Relaxed point defects in Ag2HgGeTeS3 (P1)

Each is one defect in a periodic cell, named by the atoms that it adds and removes. Nearby atoms may have rearranged, and its site needn't be the most stable one. Unless it was free, the lattice is the bulk crystal's, which may come from another functional.

One Ag vacancy (Ag15Ge8Hg8S24Te8), relaxed in r2SCAN+rVV10:
63
Lattice="-0.0229 -12.0951 0.1652 5.8483 0.1645 -11.1098 23.2756 -5.6968 -22.192" pbc="T T T"
S 24.64 -13.14 -28.901
Ag 26.27 -8.733 -27.927
Ge 23.449 -5.642 -27.801
Ge 23.443 -11.651 -27.732
S 24.729 -10.297 -26.479
S 24.71 -16.352 -26.414
Te 21.802 -12.892 -26.164
Te 21.84 -6.918 -26.214
Hg 23.131 -14.96 -24.976
Hg 23.09 -9.029 -24.979
S 19.153 -7.541 -23.518
S 19.05 -13.576 -23.381
S 21.677 -16.209 -23.283
S 21.672 -10.225 -23.246
Ag 17.59 -5.961 -22.241
Ge 20.463 -14.749 -22.091
Ag 17.712 -11.797 -22.091
Ge 20.455 -8.718 -22.101
S 21.804 -7.32 -20.982
S 21.756 -13.379 -20.878
Te 18.927 -4.04 -20.73
Te 18.756 -9.792 -20.463
Hg 20.109 -11.959 -19.573
Hg 20.293 -6.019 -19.34
Hg 14.645 -11.799 -19.196
Ag 17.02 -14.69 -18.99
S 16.452 -10.477 -17.992
S 16.18 -4.595 -17.951
S 18.648 -7.304 -17.947
S 13.015 -13.244 -17.787
S 13.039 -7.235 -17.81
Ag 14.71 -2.863 -16.793
Ag 14.796 -9.022 -16.693
Ge 11.79 -5.757 -16.686
Ge 11.801 -11.827 -16.561
S 13.059 -4.371 -15.456
S 13.104 -10.456 -15.363
Te 10.202 -7.065 -15.112
Hg 11.47 -3.045 -13.939
Hg 11.542 -9.085 -13.848
Ag 14.075 -5.63 -13.544
Ag 14.031 -11.682 -13.362
S 7.521 -1.77 -12.507
S 7.493 -7.742 -12.387
S 10.071 -10.388 -12.231
S 10.098 -4.336 -12.237
Ag 6.083 -6.065 -11.095
Ge 8.886 -2.834 -11.078
Ge 8.882 -8.895 -11.046
S 10.246 -7.714 -9.769
S 10.138 -13.525 -9.738
Te 7.235 -10.278 -9.604
Te 7.308 -4.161 -9.515
Hg 8.76 -6.234 -8.424
Ag 5.492 -8.775 -7.946
Ag 5.361 -2.71 -7.942
S 4.518 -4.79 -6.885
S 4.577 -10.784 -6.761
Ag 3.055 -9.119 -5.555
Te 4.317 -1.185 -4.115
Ag 2.469 -5.823 -2.345
Ag 2.388 -11.89 -2.243
Ag 0.166 -0.242 -0.237
